Relaxed structures: Fm-3m Pt(111) on Pm-3m Ti3AlN(111)

13 cells of Pt(111) on 3 of Ti3AlN(111), with [3-41] along [1-21]; the film is strained by +0.3% and +0.3% in the plane and −0.3% along its normal. The learned potential PET-MAD placed the film on the substrate, for up to three pairs of terminations. DFT then relaxed up to 6 Å on each side of the interface, with the rest of the substrate held and the rest of the film rigid, and the same atoms of each slab alone.

The interface (Al15N15Pt78Ti45), relaxed in r2SCAN+rVV10:
153
Lattice="0 10.0665 0 -8.7179 -5.0332 0 0 0 38.4" pbc="T T F"
N -8.715 -5.031 7.255
N -5.809 0.003 7.255
N -2.903 5.036 7.255
Ti -7.253 -4.187 8.13
Ti -5.811 -1.688 8.124
Ti -7.273 0.847 8.13
Ti -4.348 0.846 8.13
Ti -1.462 0.847 8.13
Ti -8.717 3.345 8.124
Ti -2.905 3.345 8.124
Ti -4.367 5.88 8.13
Ti -1.442 5.879 8.13
Al -8.714 -1.674 8.233
Al -2.902 -1.674 8.233
Al -5.808 3.359 8.233
N -5.81 -3.352 9.358
N -8.716 1.681 9.358
N -2.904 1.681 9.358
Al -8.715 -5.029 10.582
Ti -7.261 -2.511 10.569
Ti -4.356 -2.513 10.56
Ti -8.713 0.003 10.565
Al -5.809 0.004 10.582
Ti -2.901 0.003 10.565
Ti -7.263 2.52 10.56
Ti -4.356 2.522 10.569
Ti -1.451 2.52 10.56
Ti -5.806 5.036 10.565
Al -2.903 5.037 10.582
Ti -1.45 7.555 10.569
N -8.716 -1.677 11.751
N -2.905 -1.677 11.751
N -5.81 3.356 11.751
Ti -4.378 -0.853 12.928
Ti -1.458 -0.811 12.93
Al -8.711 1.68 12.929
Ti -5.83 1.675 12.936
Al -2.906 1.684 12.929
Ti -7.262 4.217 12.934
Ti -4.343 4.185 12.937
Ti -1.444 4.184 12.947
Al -5.812 6.71 12.93
Ti -2.882 6.704 12.929
Ti -8.711 -3.338 12.953
Ti -7.282 -0.838 12.955
N -5.838 -0.016 14.136
N -0.003 0.038 14.138
N -2.87 5.022 14.137
Ti -4.33 0.829 15.21
Ti -4.356 5.899 15.216
Ti -0.018 8.378 15.213
Ti -5.782 -1.709 15.305
Al -2.902 -1.676 15.334
Ti -1.491 0.841 15.308
Ti -7.238 0.884 15.336
Al -5.81 3.36 15.324
Ti -2.95 3.359 15.333
Ti -7.237 5.836 15.333
Ti -1.429 5.911 15.303
Al -8.713 -1.675 15.387
N -8.685 1.737 16.521
N -2.964 1.682 16.522
N -5.775 6.664 16.524
Al -5.934 -0.075 17.65
Ti -3.011 -0.025 17.628
Al -0.003 0.16 17.648
Ti -4.579 2.281 17.613
Ti -7.358 2.838 17.617
Ti -5.484 4.961 17.613
Al -2.767 4.967 17.643
Ti -4.271 7.47 17.634
Ti -1.418 7.661 17.632
Ti -7.195 -2.474 17.656
Ti -1.442 2.452 17.654
Ti -0.057 5.072 17.652
Pt -8.343 -3.254 19.73
Pt -7.503 -0.544 19.726
Pt -4.732 0.302 19.706
Pt -1.551 3.86 19.723
Pt -3.671 5.81 19.708
Pt -2.872 8.395 19.733
Pt -0.227 9.019 19.712
Pt -5.631 -2.426 19.783
Pt -2.181 1.088 19.78
Pt -6.747 2.09 19.798
Pt -4.192 3.166 19.794
Pt -6.407 4.87 19.803
Pt -0.841 6.417 19.791
Pt -7.155 -2.068 22.114
Pt -4.446 -1.273 22.084
Pt -1.763 -0.512 22.09
Pt -6.432 0.616 22.12
Pt -3.761 1.471 22.081
Pt -1.099 2.232 22.114
Pt -8.444 2.559 22.087
Pt -5.785 3.37 22.108
Pt -3.082 4.193 22.118
Pt -0.399 4.907 22.115
Pt -7.856 5.297 22.121
Pt -5.164 6.077 22.084
Pt -2.443 6.852 22.088
Pt -3.359 -0.133 24.349
Pt -6.717 -3.629 24.373
Pt -6.033 -0.926 24.376
Pt -0.691 0.641 24.378
Pt -8.036 1.026 24.375
Pt -5.358 1.8 24.36
Pt -2.689 2.587 24.368
Pt -0.002 3.351 24.391
Pt -7.383 3.731 24.363
Pt -4.698 4.521 24.358
Pt -2.004 5.299 24.378
Pt -4.026 7.22 24.352
Pt -1.342 7.996 24.355
Pt -8.303 -3.249 26.604
Pt -5.621 -2.474 26.604
Pt -7.633 -0.538 26.604
Pt -4.95 0.236 26.604
Pt -2.268 1.01 26.604
Pt -6.962 2.172 26.604
Pt -4.28 2.946 26.604
Pt -1.597 3.72 26.604
Pt -6.291 4.882 26.604
Pt -3.609 5.656 26.604
Pt -0.926 6.431 26.604
Pt -2.938 8.367 26.604
Pt -0.256 9.141 26.604
Pt -7.188 -2.088 28.845
Pt -4.505 -1.314 28.845
Pt -1.823 -0.539 28.845
Pt -6.517 0.622 28.845
Pt -3.835 1.396 28.845
Pt -1.152 2.171 28.845
Pt -8.529 2.558 28.845
Pt -5.847 3.332 28.845
Pt -3.164 4.107 28.845
Pt -0.482 4.881 28.845
Pt -7.859 5.268 28.845
Pt -5.176 6.043 28.845
Pt -2.494 6.817 28.845
Pt -6.745 -3.637 31.126
Pt -6.075 -0.927 31.126
Pt -3.393 -0.152 31.126
Pt -0.71 0.622 31.126
Pt -8.087 1.009 31.126
Pt -5.404 1.784 31.126
Pt -2.722 2.558 31.126
Pt -0.039 3.332 31.126
Pt -7.416 3.719 31.126
Pt -4.734 4.494 31.126
Pt -2.051 5.268 31.126
Pt -4.063 7.204 31.126
Pt -1.381 7.978 31.126

The strained slab of Fm-3m Pt(111) alone (Pt78), relaxed in r2SCAN+rVV10:
78
Lattice="0 10.0665 0 -8.7179 -5.0332 0 0 0 25.6" pbc="T T F"
Pt -8.247 -3.214 7.159
Pt -5.564 -2.44 7.159
Pt -7.576 -0.504 7.159
Pt -4.894 0.27 7.159
Pt -2.211 1.044 7.159
Pt -6.906 2.206 7.159
Pt -4.223 2.98 7.159
Pt -1.541 3.755 7.159
Pt -6.235 4.916 7.159
Pt -3.553 5.691 7.159
Pt -0.87 6.465 7.159
Pt -2.882 8.401 7.159
Pt -0.2 9.175 7.159
Pt -7.128 -2.056 9.44
Pt -4.445 -1.281 9.44
Pt -1.763 -0.507 9.44
Pt -6.457 0.654 9.44
Pt -3.775 1.429 9.44
Pt -1.092 2.203 9.44
Pt -8.469 2.59 9.44
Pt -5.786 3.365 9.44
Pt -3.104 4.139 9.44
Pt -0.422 4.913 9.44
Pt -7.798 5.301 9.44
Pt -5.116 6.075 9.44
Pt -2.433 6.849 9.44
Pt -6.68 -3.604 11.68
Pt -8.692 -1.669 11.68
Pt -6.009 -0.894 11.68
Pt -3.327 -0.12 11.68
Pt -0.644 0.654 11.68
Pt -8.021 1.041 11.68
Pt -5.339 1.816 11.68
Pt -2.656 2.59 11.68
Pt -7.351 3.752 11.68
Pt -4.668 4.526 11.68
Pt -1.986 5.3 11.68
Pt -3.997 7.236 11.68
Pt -1.315 8.011 11.68
Pt -8.243 -3.217 13.92
Pt -5.56 -2.443 13.92
Pt -7.572 -0.507 13.92
Pt -4.89 0.268 13.92
Pt -2.207 1.042 13.92
Pt -6.901 2.203 13.92
Pt -4.219 2.978 13.92
Pt -1.536 3.752 13.92
Pt -6.231 4.913 13.92
Pt -3.548 5.688 13.92
Pt -0.866 6.462 13.92
Pt -2.878 8.398 13.92
Pt -0.195 9.172 13.92
Pt -7.127 -2.057 16.161
Pt -4.445 -1.282 16.161
Pt -1.762 -0.508 16.161
Pt -6.457 0.654 16.161
Pt -3.774 1.428 16.161
Pt -1.092 2.202 16.161
Pt -8.469 2.589 16.161
Pt -5.786 3.364 16.161
Pt -3.104 4.138 16.161
Pt -0.421 4.912 16.161
Pt -7.798 5.3 16.161
Pt -5.115 6.074 16.161
Pt -2.433 6.848 16.161
Pt -6.685 -3.605 18.441
Pt -8.697 -1.669 18.441
Pt -6.014 -0.895 18.441
Pt -3.332 -0.121 18.441
Pt -0.649 0.654 18.441
Pt -8.026 1.041 18.441
Pt -5.344 1.815 18.441
Pt -2.661 2.589 18.441
Pt -7.355 3.751 18.441
Pt -4.673 4.525 18.441
Pt -1.991 5.3 18.441
Pt -4.003 7.236 18.441
Pt -1.32 8.01 18.441
